Relaxed structures from a DFT study of these cases:
- Sn on In's site with added H near the interface of amorphous HfO2 on amorphous In2O3
- Sn on In's site near the interface of amorphous HfO2 on amorphous In2O3

They can include metastable forms and reference structures, such as a clean host or a free molecule. Learned potentials proposed many of the starting structures, and made any amorphous part.

A periodic cell (Hf40In51O158Sn, net moment 1 μB), relaxed in r2SCAN:
250
Lattice="11 0 0 0 11 0 0 0 26.2338" pbc="T T T"
Hf 7.715 8.132 0.203
O 5.827 9.478 0.241
Hf 5.564 5.495 0.29
O 9.521 7.158 0.26
O 10.956 4.576 0.383
O 3.87 6.457 0.492
O 1.034 0.846 0.561
In 1.789 5.68 0.55
In 9.82 0.234 0.662
O 7.708 0.882 0.749
O 2.686 3.683 0.979
O 2.764 9.691 1.1
In 5.698 0.359 1.385
In 0.721 2.916 1.401
In 4.286 8.302 1.37
O 3.752 1.289 1.583
O 6.465 7.181 1.576
O 8.658 9.367 1.625
O 9.864 2.01 1.911
In 10.736 8.334 1.863
In 7.885 2.897 2.032
O 1.52 7.238 2.039
O 5.565 4.622 2.069
In 2.092 0.168 2.445
O 6.071 2.033 2.636
In 4.177 3.091 2.677
O 0.947 4.744 2.873
O 0.185 10.178 3.026
O 8.162 4.73 3.14
O 5.586 10.193 3.213
O 1.31 1.965 3.288
In 7.488 9.29 3.302
In 6.303 6.057 3.436
O 4.295 7.476 3.366
In 10.107 5.382 3.579
In 2.357 6.452 3.746
O 10.017 7.487 3.694
In 10.238 1.506 3.964
O 8.204 2.046 4.088
O 3.48 4.548 4.128
O 7.116 7.666 4.429
O 2.656 10.595 4.493
In 6.301 0.995 4.599
O 4.314 2.046 4.645
In 1.57 3.616 4.621
In 4.228 9.078 4.812
O 10.393 3.496 4.862
O 7.884 10.495 4.934
In 0.762 9.609 5.005
O 2.235 8.073 5.204
In 8.121 3.767 5.322
O 6.309 5.118 5.39
O 1.284 5.62 5.516
In 8.89 7.606 5.569
O 10.702 0.502 5.706
O 9.181 5.583 5.666
In 4.742 3.753 5.825
In 3.189 0.903 6.137
O 5.074 10.721 6.133
O 6.657 2.491 6.227
O 1.83 2.599 6.418
O 10.337 8.909 6.457
O 4.579 7.959 6.633
In 8.975 10.59 6.673
In 10.766 4.899 6.851
In 2.608 6.765 6.918
O 7.558 7.958 7.148
O 4.117 5.238 7.223
In 5.965 6.389 7.187
O 4.191 2.37 7.492
In 0.323 1.661 7.557
O 1.877 10.956 7.632
O 9.8 3.193 7.661
In 5.686 9.431 7.841
In 6.034 1.502 7.958
O 1.493 5.045 8.121
O 7.397 10.85 8.094
O 10.113 0.16 8.411
O 1.565 7.737 8.424
O 9.83 6.058 8.486
In 0.426 9.438 8.537
In 2.948 3.678 8.555
O 7.208 5.225 8.622
In 8.195 7.304 9.064
O 5.946 7.766 9.099
O 4.712 10.998 9.051
O 1.503 2.205 9.392
In 9.022 4.048 9.431
In 2.697 0.416 9.625
In 0.636 6.227 9.582
O 9.634 8.858 9.648
O 6.488 2.366 9.775
In 8.637 10.941 9.991
O 4.049 4.347 10.133
In 6.072 4.429 10.205
O 1.419 9.98 10.409
O 9.376 1.969 10.612
O 10.699 4.613 10.585
O 6.711 10.07 10.913
In 5.523 0.861 10.964
In 0.385 2.708 11.176
O 3.602 7.404 11.217
O 7.955 7.406 11.183
In 5.684 8.031 11.153
O 7.927 4.361 11.317
O 3.534 1.169 11.437
O 0.625 7.112 11.461
O 5.791 5.924 11.716
In 9.798 8.283 11.731
In 2.089 8.637 11.836
O 1.954 4.199 11.962
In 3.732 5.409 11.982
O 9.157 10.348 12.017
In 8.319 2.634 12.429
O 6.782 1.233 12.54
In 7.683 5.975 12.736
In 0.24 5.393 12.779
O 0.79 1.358 12.858
O 10.251 3.593 13.034
In 2.973 2.428 13.072
O 4.617 3.682 13.13
O 5.882 8.641 13.189
In 7.196 10.274 13.153
O 0.277 9.101 13.26
O 9.566 6.84 13.356
O 3.19 9.049 13.548
Sn 10.345 10.864 13.553
O 9.23 1.467 14.039
O 7.285 3.468 14.231
O 4.001 6.08 14.156
O 1.647 3.763 14.447
O 3.598 1.059 14.613
O 6.74 6.018 14.587
O 0.819 6.342 14.634
O 8.922 9.484 14.556
Hf 0.125 2.575 14.674
Hf 4.583 8.081 14.723
Hf 5.468 4.293 14.816
In 2.27 10.422 14.781
O 6.879 0.297 15.145
Hf 10.508 7.907 15.098
O 0.443 0.417 15.212
Hf 2.467 5.47 15.514
Hf 7.927 2.148 15.654
O 9.686 3.525 15.733
O 1.24 8.764 15.674
O 6.321 8.442 15.787
O 3.669 3.866 15.972
O 3.905 9.728 16.044
Hf 4.919 0.609 16.17
O 9.242 6.468 16.233
O 5.912 2.566 16.268
O 3.396 7.159 16.342
Hf 7.183 6.796 16.472
Hf 8.066 10.008 16.472
O 9.132 0.752 16.612
O 0.909 2.345 16.667
O 5.739 5.347 16.735
O 10.011 9.21 16.844
Hf 9.394 4.68 17.315
O 1.745 5.021 17.353
Hf 2.289 8.485 17.372
Hf 0.082 0.715 17.465
O 8.031 3.175 17.525
O 6.255 10.695 17.478
O 3.657 1.126 17.624
Hf 2.593 3.091 17.638
O 7.828 8.32 17.789
O 1.517 10.361 17.868
Hf 6.247 3.957 18.024
O 0.686 7.441 18.104
O 7.683 5.578 18.266
O 4.418 3.375 18.57
O 10.624 4.419 18.794
Hf 9.932 8.572 18.802
O 8.509 10.334 18.802
O 1.498 1.613 19.003
O 10.065 1.554 19.051
Hf 6.582 9.648 19.119
O 3.183 9.006 19.187
Hf 2.935 0.115 19.375
Hf 1.227 5.791 19.355
O 5.839 7.812 19.373
O 2.143 3.855 19.62
O 3.165 6.231 19.56
O 9.079 7.154 19.9
O 4.972 10.684 19.916
Hf 0.251 2.894 20.145
O 6.137 4.444 20.09
Hf 7.154 6.376 20.216
O 10.529 9.873 20.218
Hf 8.943 0.566 20.428
Hf 4.099 3.63 20.53
Hf 4.034 7.636 20.505
O 7.213 1.769 20.591
O 0.525 7.384 20.623
O 3.678 1.665 20.791
O 7.205 10.217 21.044
O 0.305 4.876 21.179
O 1.947 10.709 21.217
O 8.441 5.1 21.287
O 9.589 2.452 21.355
Hf 5.632 0.745 21.538
O 5.486 6.619 21.507
Hf 0.862 9.058 21.713
Hf 7.462 3.456 21.833
Hf 9.921 6.493 21.827
O 1.101 2.432 21.994
O 3.204 4.696 21.973
O 7.804 7.568 21.975
O 2.797 8.026 22.042
O 5.383 2.82 22.15
O 9.343 0.083 22.368
O 10.023 8.491 22.615
O 4.265 10.895 22.727
Hf 2.483 1.031 22.817
Hf 8.053 9.527 22.872
Hf 1.332 4.414 23.017
O 6.472 4.756 23.191
O 0.661 6.43 23.194
Hf 10.237 1.748 23.297
Hf 6.502 6.779 23.37
O 6.794 0.296 23.506
O 8.222 2.757 23.523
Hf 4.452 4.374 23.608
O 6.161 8.809 23.622
O 0.825 0.567 23.834
O 2.995 2.802 23.802
O 1.164 9.012 23.803
O 9.218 6.256 23.875
O 10.765 3.621 23.995
O 4.581 6.408 23.979
Hf 2.634 7.288 24.009
O 2.507 5.206 24.499
Hf 5.036 10.283 24.537
Hf 10.475 7.852 24.67
O 8.582 8.983 24.775
O 3.147 0.417 24.858
O 3.525 8.897 24.915
O 9.358 1.087 25.028
Hf 7.432 1.745 25.106
In 9.384 4.713 25.288
O 6.923 6.531 25.393
O 4.974 3.865 25.501
Hf 1.769 10.091 25.535
O 5.481 1.119 25.567
O 1.27 7.348 25.59
In 3.526 2.239 25.868
O 7.826 3.588 26.177
O 10.871 9.495 26.213

A periodic cell (Hf40In51O158Sn, net moment 1 μB), relaxed in r2SCAN:
250
Lattice="11 0 0 0 11 0 0 0 26.2338" pbc="T T T"
O 10.875 9.486 0.003
Hf 7.706 8.136 0.22
O 5.831 9.475 0.232
Hf 5.526 5.519 0.314
O 9.511 7.138 0.253
O 10.976 4.575 0.413
O 3.842 6.491 0.515
In 9.827 0.232 0.63
O 1.06 0.837 0.551
O 7.728 0.854 0.728
In 1.772 5.715 0.656
O 2.711 3.693 0.981
O 2.79 9.699 1.097
In 5.726 0.355 1.379
In 0.759 2.906 1.396
In 4.309 8.315 1.437
O 3.78 1.289 1.581
O 6.456 7.205 1.619
O 8.665 9.334 1.656
O 9.896 1.991 1.87
In 10.723 8.357 1.912
In 7.931 2.899 2.036
O 5.556 4.634 2.082
O 1.523 7.309 2.104
In 2.126 0.167 2.447
O 6.104 2.041 2.607
In 4.186 3.087 2.692
O 1.029 4.806 2.877
O 8.247 4.777 2.972
O 0.192 10.219 3.066
O 5.62 10.174 3.197
O 1.371 1.978 3.269
In 7.491 9.213 3.335
In 6.477 5.96 3.439
O 4.263 7.502 3.404
In 10.143 5.352 3.589
O 10.031 7.472 3.731
In 2.361 6.471 3.815
In 10.281 1.437 3.9
O 8.248 2.039 4.073
O 3.503 4.527 4.175
In 6.349 0.978 4.547
O 7.154 7.597 4.487
O 2.694 10.572 4.476
O 4.364 2.013 4.632
In 1.573 3.628 4.65
O 10.43 3.445 4.721
In 4.246 9.055 4.853
O 7.914 10.471 4.922
In 0.809 9.619 5.046
O 2.252 8.071 5.307
O 6.423 5.02 5.396
In 8.317 3.6 5.523
O 1.295 5.604 5.579
In 8.959 7.547 5.625
O 10.719 0.495 5.687
O 9.243 5.516 5.668
In 4.8 3.728 5.812
In 3.218 0.882 6.111
O 5.12 10.692 6.141
O 6.703 2.408 6.207
O 1.853 2.57 6.421
O 10.378 8.904 6.475
O 4.637 7.906 6.641
In 9.006 10.569 6.659
In 10.779 4.991 7.015
In 2.65 6.742 7.015
In 6.048 6.335 7.126
O 7.598 7.908 7.176
O 4.202 5.194 7.264
O 9.668 3.144 7.424
In 0.347 1.611 7.519
O 4.225 2.33 7.463
O 1.896 10.89 7.568
In 6.031 1.369 7.849
In 5.759 9.329 7.844
O 7.433 10.771 8.093
O 1.581 5.024 8.156
O 10.152 0.121 8.394
O 10.099 6.474 8.352
In 2.99 3.613 8.541
O 7.309 5.164 8.594
O 1.714 7.696 8.606
In 0.387 9.274 8.55
O 4.743 10.937 8.987
In 8.277 7.194 9.087
O 5.989 7.658 9.115
In 8.732 3.533 9.332
O 1.53 2.158 9.365
In 2.688 0.331 9.546
O 6.651 2.398 9.584
In 0.727 6.066 9.743
O 9.576 8.892 9.719
In 8.671 10.845 9.987
O 10.471 4.373 10.055
O 4.061 4.127 10.222
In 6.047 4.49 10.156
O 1.367 9.984 10.402
O 9.335 1.83 10.635
In 5.613 0.848 10.796
O 6.711 10.025 10.898
In 0.377 2.847 11.101
In 5.686 7.989 11.15
O 7.94 7.326 11.207
O 3.597 7.399 11.21
O 3.633 1.018 11.327
O 7.841 4.289 11.309
O 0.491 7.18 11.493
O 1.683 4.748 11.562
O 5.744 5.888 11.741
In 9.716 8.289 11.798
In 2.057 8.618 11.777
In 3.671 5.398 11.966
O 9.057 10.339 12.119
In 8.285 2.607 12.414
O 6.685 1.262 12.496
In 7.678 5.885 12.745
O 1.028 1.662 12.792
O 10.21 3.689 12.914
In 3.106 2.161 12.97
In 0.24 5.513 12.961
O 4.444 3.679 13.146
In 7.06 10.303 13.137
O 5.825 8.641 13.186
O 0.216 9.124 13.338
O 9.52 6.843 13.443
O 3.122 8.993 13.537
Sn 10.163 10.774 13.726
O 9.272 1.536 14
O 7.222 3.453 14.201
O 4.01 6.076 14.188
O 1.553 4.035 14.283
O 3.631 0.973 14.598
Hf 0.174 2.664 14.556
O 6.736 5.991 14.599
O 8.841 9.449 14.634
Hf 4.543 8.083 14.729
Hf 5.408 4.299 14.812
O 0.804 6.459 14.778
In 2.235 10.387 14.753
O 6.879 0.322 15.138
O 0.458 0.49 15.11
Hf 10.47 7.935 15.195
Hf 2.459 5.502 15.544
Hf 7.923 2.183 15.641
O 9.691 3.561 15.683
O 1.198 8.848 15.741
O 6.273 8.44 15.795
O 3.602 3.842 15.94
O 3.87 9.734 16.057
Hf 4.904 0.605 16.198
O 5.895 2.578 16.268
O 9.211 6.491 16.27
O 3.368 7.192 16.358
Hf 7.142 6.801 16.478
Hf 8.028 10.031 16.522
O 9.144 0.766 16.564
O 0.954 2.386 16.556
O 5.691 5.335 16.726
O 9.983 9.243 16.884
Hf 9.385 4.692 17.295
Hf 0.095 0.785 17.428
O 1.747 5.041 17.378
Hf 2.279 8.525 17.397
O 8.027 3.186 17.497
O 6.23 10.702 17.49
O 3.646 1.139 17.632
Hf 2.576 3.116 17.653
O 7.79 8.331 17.796
O 1.475 10.402 17.906
Hf 6.235 3.961 18.023
O 0.666 7.467 18.108
O 7.651 5.579 18.259
O 4.401 3.402 18.566
O 10.614 4.43 18.776
Hf 9.93 8.592 18.835
O 8.477 10.36 18.792
O 10.068 1.561 19.027
O 1.487 1.676 18.952
Hf 6.557 9.654 19.146
O 3.167 9.043 19.209
Hf 2.917 0.143 19.396
Hf 1.209 5.817 19.369
O 5.814 7.824 19.385
O 2.134 3.886 19.64
O 3.138 6.279 19.563
O 9.054 7.166 19.899
O 4.958 10.704 19.925
Hf 0.238 2.923 20.145
O 6.12 4.454 20.089
Hf 7.134 6.385 20.226
O 10.488 9.895 20.252
Hf 8.939 0.577 20.422
Hf 4.089 3.641 20.538
Hf 4.017 7.658 20.533
O 7.2 1.777 20.581
O 0.494 7.422 20.627
O 3.649 1.681 20.795
O 7.2 10.219 21.047
O 0.285 4.901 21.172
O 1.914 10.733 21.213
O 9.582 2.463 21.332
O 8.428 5.111 21.283
O 5.473 6.638 21.521
Hf 5.633 0.752 21.558
Hf 0.846 9.079 21.746
Hf 7.447 3.465 21.828
Hf 9.895 6.512 21.841
O 1.09 2.457 21.993
O 3.2 4.712 21.971
O 7.798 7.574 21.98
O 5.372 2.822 22.148
O 2.77 8.038 22.061
O 9.324 0.105 22.368
O 10.008 8.507 22.636
O 4.247 10.896 22.722
Hf 2.478 1.051 22.825
Hf 8.046 9.541 22.885
Hf 1.318 4.434 23.025
O 6.46 4.763 23.183
O 0.634 6.44 23.203
Hf 10.23 1.769 23.286
Hf 6.51 6.78 23.392
O 6.776 0.299 23.487
O 8.209 2.74 23.495
Hf 4.438 4.394 23.618
O 6.159 8.812 23.623
O 0.815 0.576 23.817
O 2.993 2.813 23.807
O 1.149 9.013 23.831
O 9.183 6.269 23.88
O 10.745 3.646 23.998
O 4.583 6.423 24.001
Hf 2.623 7.291 24.039
O 2.51 5.214 24.483
Hf 5.031 10.284 24.539
Hf 10.466 7.858 24.692
O 8.574 8.999 24.794
O 3.146 0.431 24.857
O 3.518 8.91 24.909
O 9.363 1.093 25.008
Hf 7.439 1.762 25.108
In 9.398 4.758 25.335
O 6.904 6.534 25.423
O 4.982 3.885 25.506
O 5.49 1.125 25.56
O 1.259 7.327 25.611
Hf 1.78 10.102 25.554
In 3.548 2.246 25.874
O 7.858 3.566 26.162

A periodic cell (Hf40In51O158Sn, charge +1), relaxed in r2SCAN:
250
Lattice="11 0 0 0 11 0 0 0 26.2338" pbc="T T T"
O 10.879 9.495 0.012
Hf 7.714 8.138 0.219
Hf 5.566 5.493 0.325
O 9.517 7.151 0.266
O 5.826 9.47 0.257
O 10.976 4.581 0.426
O 3.876 6.459 0.523
In 9.826 0.236 0.626
O 1.063 0.841 0.561
In 1.792 5.705 0.608
O 7.726 0.874 0.738
O 2.716 3.69 0.99
O 2.784 9.694 1.105
In 5.726 0.35 1.388
In 0.763 2.909 1.403
In 4.296 8.3 1.406
O 3.783 1.285 1.591
O 6.501 7.183 1.634
O 8.669 9.351 1.66
O 9.906 1.989 1.878
In 10.731 8.347 1.9
In 7.932 2.871 2.04
O 5.574 4.619 2.102
O 1.526 7.284 2.088
In 2.127 0.164 2.447
O 6.102 2.031 2.629
In 4.188 3.081 2.697
O 1.03 4.789 2.893
O 8.24 4.71 3.085
O 0.205 10.203 3.08
O 5.636 10.179 3.225
O 1.379 1.971 3.282
In 7.499 9.194 3.331
O 4.268 7.505 3.388
In 6.474 5.958 3.45
In 10.156 5.35 3.599
O 10.018 7.465 3.723
In 2.368 6.458 3.798
In 10.299 1.423 3.901
O 8.261 1.979 4.073
O 3.505 4.527 4.179
O 7.153 7.592 4.5
O 2.705 10.566 4.485
In 6.354 0.957 4.551
O 4.359 2.014 4.641
O 10.429 3.431 4.732
In 1.573 3.624 4.659
In 4.258 9.053 4.841
O 7.913 10.426 4.945
In 0.824 9.61 5.051
O 2.263 8.058 5.293
O 6.413 5.03 5.41
In 8.307 3.611 5.452
O 1.285 5.602 5.579
In 8.961 7.543 5.627
O 10.734 0.485 5.691
O 9.249 5.514 5.682
In 4.802 3.729 5.812
In 3.221 0.884 6.112
O 5.132 10.703 6.145
O 6.71 2.416 6.188
O 1.855 2.571 6.433
O 10.387 8.894 6.471
O 4.646 7.917 6.632
In 9.021 10.564 6.658
In 10.771 4.976 7.028
In 2.642 6.734 7.002
In 6.046 6.341 7.133
O 7.608 7.905 7.184
O 4.199 5.201 7.259
O 9.673 3.126 7.425
In 0.348 1.606 7.523
O 4.232 2.336 7.461
O 1.906 10.888 7.562
In 6.037 1.368 7.825
In 5.773 9.331 7.837
O 7.443 10.776 8.082
O 1.583 5.023 8.151
O 10.161 0.107 8.393
O 10.108 6.477 8.356
In 2.987 3.61 8.538
O 7.303 5.164 8.592
O 1.717 7.692 8.593
In 0.384 9.259 8.558
O 4.751 10.938 8.967
In 8.283 7.183 9.091
O 5.984 7.66 9.107
In 8.728 3.518 9.323
O 1.535 2.151 9.359
In 2.694 0.323 9.538
O 6.657 2.395 9.559
In 0.737 6.058 9.748
O 9.575 8.889 9.721
O 10.476 4.356 10.019
In 8.675 10.837 9.99
O 4.061 4.122 10.216
In 6.045 4.484 10.156
O 1.378 9.975 10.391
O 9.332 1.819 10.623
In 5.624 0.84 10.774
O 6.722 10.024 10.872
In 0.383 2.857 11.097
In 5.685 7.983 11.145
O 7.938 7.317 11.2
O 3.592 7.401 11.203
O 3.648 1.013 11.302
O 7.843 4.282 11.29
O 1.677 4.767 11.54
O 0.483 7.184 11.483
O 5.745 5.885 11.732
In 9.708 8.285 11.807
In 2.05 8.614 11.787
In 3.669 5.402 11.967
O 9.047 10.336 12.123
In 8.289 2.605 12.406
O 6.683 1.264 12.475
In 7.679 5.873 12.744
O 1.06 1.693 12.773
O 10.21 3.69 12.891
In 3.13 2.152 12.953
In 0.242 5.516 12.966
O 4.444 3.685 13.132
In 7.051 10.31 13.136
O 5.821 8.65 13.168
O 0.21 9.124 13.327
O 9.517 6.833 13.438
O 3.122 9.004 13.53
Sn 10.151 10.764 13.737
O 9.279 1.538 13.986
O 7.223 3.456 14.182
O 4.008 6.082 14.177
O 1.538 4.06 14.275
Hf 0.178 2.669 14.546
O 3.644 0.974 14.585
O 6.735 5.992 14.592
O 8.841 9.438 14.636
Hf 4.541 8.09 14.727
Hf 5.407 4.303 14.809
O 0.811 6.48 14.77
In 2.24 10.397 14.752
O 6.884 0.326 15.126
O 0.463 0.5 15.086
Hf 10.471 7.939 15.204
Hf 2.459 5.511 15.542
Hf 7.927 2.192 15.632
O 9.691 3.568 15.668
O 1.195 8.865 15.737
O 6.273 8.444 15.781
O 3.599 3.848 15.928
O 3.872 9.742 16.051
Hf 4.907 0.614 16.196
O 5.897 2.586 16.255
O 9.213 6.496 16.267
O 3.367 7.204 16.348
O 0.955 2.389 16.544
Hf 7.143 6.808 16.474
Hf 8.03 10.037 16.523
O 9.148 0.774 16.552
O 5.692 5.341 16.719
O 9.984 9.253 16.887
Hf 9.387 4.695 17.288
Hf 0.093 0.795 17.429
O 1.745 5.047 17.373
Hf 2.278 8.536 17.393
O 8.028 3.192 17.487
O 6.234 10.712 17.484
O 3.645 1.147 17.625
Hf 2.575 3.124 17.65
O 7.786 8.339 17.789
O 1.474 10.412 17.904
Hf 6.237 3.969 18.02
O 0.665 7.474 18.099
O 7.653 5.585 18.254
O 4.399 3.413 18.561
O 10.613 4.437 18.773
Hf 9.934 8.6 18.839
O 8.477 10.368 18.792
O 1.485 1.688 18.946
O 10.066 1.57 19.027
Hf 6.557 9.665 19.146
O 3.169 9.055 19.2
Hf 2.917 0.155 19.392
Hf 1.206 5.825 19.363
O 5.815 7.834 19.382
O 2.132 3.896 19.639
O 3.135 6.287 19.558
O 9.047 7.18 19.902
O 4.959 10.718 19.922
Hf 0.236 2.933 20.145
O 6.12 4.462 20.086
Hf 7.133 6.393 20.223
O 10.487 9.909 20.254
Hf 8.938 0.586 20.425
Hf 4.087 3.655 20.535
Hf 4.015 7.67 20.523
O 7.201 1.788 20.589
O 0.485 7.435 20.616
O 3.652 1.693 20.793
O 7.197 10.229 21.051
O 0.282 4.91 21.173
O 1.915 10.746 21.212
O 9.582 2.471 21.338
O 8.426 5.121 21.286
O 5.47 6.646 21.513
Hf 5.629 0.766 21.554
Hf 0.844 9.091 21.74
Hf 7.445 3.477 21.834
Hf 9.895 6.521 21.839
O 1.09 2.466 21.994
O 3.197 4.72 21.977
O 7.796 7.579 21.99
O 2.768 8.056 22.05
O 5.37 2.836 22.151
O 9.323 0.114 22.373
O 10.008 8.514 22.636
O 4.249 10.909 22.727
Hf 2.475 1.06 22.825
Hf 8.048 9.547 22.887
Hf 1.32 4.442 23.022
O 6.457 4.776 23.191
O 0.651 6.455 23.192
Hf 10.231 1.776 23.288
Hf 6.487 6.796 23.385
O 6.778 0.316 23.499
O 8.213 2.766 23.51
Hf 4.437 4.398 23.62
O 6.16 8.828 23.633
O 0.816 0.587 23.824
O 2.994 2.819 23.812
O 1.149 9.027 23.827
O 9.211 6.271 23.892
O 10.755 3.648 24.006
O 4.564 6.433 23.978
Hf 2.619 7.302 24.021
O 2.501 5.221 24.501
Hf 5.028 10.296 24.538
Hf 10.469 7.864 24.689
O 8.582 9.008 24.799
O 3.145 0.434 24.862
O 3.519 8.912 24.916
O 9.358 1.108 25.015
Hf 7.434 1.77 25.105
In 9.404 4.746 25.329
O 6.896 6.551 25.416
O 4.986 3.882 25.509
O 5.49 1.124 25.575
O 1.266 7.345 25.609
Hf 1.779 10.103 25.552
In 3.549 2.247 25.877
O 7.845 3.592 26.185

A periodic cell (Hf40In51O158Sn, charge +1), relaxed in r2SCAN:
250
Lattice="11 0 0 0 11 0 0 0 26.2338" pbc="T T T"
O 10.873 9.506 -0.001
Hf 7.718 8.137 0.198
Hf 5.645 5.442 0.301
O 9.524 7.169 0.274
O 5.82 9.476 0.282
O 10.955 4.582 0.406
In 1.818 5.665 0.49
O 3.929 6.394 0.503
O 1.032 0.847 0.584
In 9.81 0.24 0.661
O 7.699 0.908 0.765
O 2.688 3.674 0.992
O 2.758 9.68 1.122
In 4.267 8.268 1.315
In 5.694 0.351 1.407
In 0.723 2.913 1.405
O 3.751 1.284 1.606
O 6.521 7.151 1.593
O 8.664 9.383 1.634
O 9.867 2.009 1.931
In 10.748 8.321 1.853
In 7.882 2.883 2.037
O 1.529 7.203 2.016
O 5.606 4.589 2.097
In 2.093 0.161 2.454
O 6.078 2.013 2.673
In 4.192 3.08 2.679
O 0.955 4.716 2.894
O 0.199 10.156 3.049
O 8.181 4.707 3.168
O 1.309 1.948 3.306
O 4.308 7.477 3.346
In 7.493 9.265 3.296
O 5.605 10.199 3.258
In 6.309 6.056 3.439
In 10.124 5.37 3.567
In 2.378 6.434 3.717
O 10.033 7.472 3.698
In 10.249 1.493 3.974
O 8.221 2.029 4.105
O 3.503 4.538 4.124
O 7.128 7.653 4.443
O 2.664 10.589 4.513
In 6.319 0.969 4.61
In 1.603 3.594 4.618
O 4.314 2.035 4.659
In 4.245 9.076 4.797
O 10.419 3.481 4.905
O 7.919 10.47 4.927
In 0.776 9.593 5.011
O 2.25 8.06 5.183
In 8.124 3.762 5.302
O 6.32 5.108 5.396
O 1.318 5.613 5.497
In 8.909 7.588 5.565
O 10.71 0.492 5.721
O 9.197 5.566 5.673
In 4.767 3.732 5.823
In 3.208 0.889 6.148
O 5.091 10.71 6.141
O 6.677 2.473 6.237
O 1.844 2.597 6.437
O 10.348 8.898 6.461
O 4.582 7.953 6.623
In 8.981 10.578 6.677
In 10.81 4.853 6.798
In 2.617 6.763 6.894
O 7.565 7.943 7.133
O 4.116 5.226 7.194
In 5.956 6.375 7.185
O 4.223 2.352 7.495
In 0.328 1.628 7.557
O 1.875 10.938 7.627
O 9.82 3.181 7.693
In 5.684 9.395 7.867
In 6.053 1.449 7.954
O 1.507 5.042 8.091
O 7.399 10.788 8.073
O 10.088 0.145 8.434
O 9.851 6.118 8.425
O 1.581 7.737 8.407
In 2.955 3.663 8.519
In 0.437 9.437 8.54
O 7.176 5.179 8.592
In 8.185 7.335 9.042
O 4.699 10.957 9.009
O 5.943 7.682 9.079
In 9.013 4.272 9.287
O 1.527 2.189 9.352
In 2.712 0.403 9.625
In 0.67 6.213 9.558
O 9.662 8.82 9.674
O 6.575 2.223 9.795
O 4.082 4.311 10.084
In 8.613 10.739 10.058
In 6.093 4.285 10.198
O 1.431 9.966 10.405
O 10.692 4.556 10.469
O 6.705 9.911 10.741
In 5.561 0.687 10.959
In 0.445 2.739 11.125
O 8.016 7.21 11.142
O 9.738 1.305 11.153
O 7.995 4.174 11.203
O 3.652 7.369 11.242
In 5.752 7.926 11.175
O 3.603 1.147 11.389
O 0.663 7.042 11.442
O 5.859 5.802 11.706
In 9.813 8.141 11.75
In 2.1 8.595 11.831
O 1.983 4.216 11.877
In 3.774 5.367 11.958
O 8.966 10.036 12.189
In 8.323 2.494 12.395
O 6.827 1.036 12.52
In 7.764 5.756 12.724
O 1.016 1.453 12.75
In 0.335 5.31 12.809
Sn 10.49 0.08 13.027
O 10.263 3.544 12.952
In 3.026 2.379 13.065
O 4.626 3.659 13.101
O 0.268 9.191 13.112
O 5.849 8.609 13.193
O 9.618 6.712 13.334
In 7.219 10.146 13.389
O 3.136 9.063 13.547
O 9.262 1.41 13.99
O 7.294 3.48 14.091
O 4.054 6.037 14.164
O 1.611 3.786 14.39
O 0.904 6.388 14.532
O 3.612 1.029 14.601
O 6.871 5.988 14.573
Hf 0.117 2.539 14.678
Hf 4.497 8.062 14.735
Hf 5.471 4.324 14.791
In 2.19 10.428 14.774
O 8.762 9.095 14.878
O 0.381 0.411 14.969
Hf 10.462 7.839 15.019
O 6.92 0.313 15.191
Hf 2.458 5.447 15.505
Hf 7.929 2.204 15.595
O 9.693 3.572 15.675
O 1.103 8.774 15.681
O 3.658 3.856 15.941
O 6.101 8.364 15.884
O 3.814 9.748 16.048
Hf 4.901 0.604 16.171
O 5.919 2.612 16.191
O 9.366 6.508 16.252
O 3.303 7.168 16.299
Hf 7.222 6.87 16.416
O 9.135 0.916 16.61
O 0.931 2.266 16.604
Hf 8.162 10.119 16.587
O 5.744 5.41 16.678
O 10.162 9.688 17.169
Hf 9.405 4.706 17.292
O 1.7 5.005 17.327
Hf 2.256 8.536 17.336
Hf 0.036 0.658 17.499
O 8.006 3.238 17.461
O 6.223 10.671 17.471
O 3.701 1.179 17.637
Hf 2.569 3.071 17.625
O 7.959 8.372 17.742
O 1.639 10.439 17.806
Hf 6.23 4.025 17.978
O 0.668 7.469 18.107
O 7.687 5.635 18.221
O 4.396 3.457 18.535
O 10.603 4.421 18.794
Hf 9.993 8.597 18.873
O 8.397 10.428 18.884
O 1.486 1.624 19.002
O 10.061 1.546 19.085
Hf 6.54 9.677 19.14
O 3.166 9.004 19.175
Hf 1.209 5.801 19.339
O 5.85 7.815 19.339
Hf 2.931 0.132 19.364
O 2.119 3.863 19.608
O 3.152 6.213 19.566
O 9.049 7.181 19.931
O 4.948 10.709 19.923
Hf 0.239 2.906 20.146
O 6.143 4.471 20.058
Hf 7.153 6.393 20.197
O 10.525 9.922 20.259
Hf 8.9 0.613 20.469
Hf 4.087 3.677 20.503
Hf 4.022 7.642 20.475
O 7.189 1.808 20.626
O 0.489 7.433 20.595
O 3.684 1.707 20.776
O 7.138 10.245 21.105
O 0.296 4.91 21.171
O 1.955 10.733 21.219
O 8.426 5.131 21.307
O 9.571 2.493 21.376
Hf 5.6 0.786 21.538
O 5.48 6.64 21.485
Hf 0.867 9.085 21.723
Hf 9.905 6.525 21.829
Hf 7.448 3.495 21.856
O 1.087 2.455 22.001
O 3.185 4.71 21.975
O 7.792 7.599 22.004
O 2.795 8.052 22.019
O 5.364 2.872 22.155
O 9.313 0.118 22.405
O 10.021 8.519 22.628
Hf 2.463 1.055 22.824
O 4.26 10.932 22.75
Hf 8.039 9.549 22.891
Hf 1.321 4.441 23.005
O 6.46 4.788 23.216
O 0.684 6.473 23.168
Hf 10.227 1.78 23.309
Hf 6.456 6.813 23.354
O 6.787 0.331 23.568
O 8.21 2.802 23.555
Hf 4.439 4.386 23.602
O 6.156 8.838 23.665
O 0.81 0.592 23.842
O 2.988 2.814 23.812
O 1.174 9.041 23.806
O 9.258 6.273 23.896
O 4.54 6.433 23.933
O 10.765 3.651 24.006
Hf 2.625 7.309 23.984
O 2.487 5.222 24.512
Hf 5.028 10.311 24.552
Hf 10.475 7.872 24.669
O 8.596 9.014 24.797
O 3.132 0.426 24.877
O 3.526 8.898 24.941
O 9.353 1.144 25.059
Hf 7.413 1.763 25.11
In 9.383 4.723 25.301
O 6.909 6.561 25.379
O 4.971 3.864 25.497
Hf 1.77 10.091 25.549
O 5.464 1.13 25.61
O 1.275 7.371 25.589
In 3.524 2.244 25.873
O 7.779 3.657 26.214
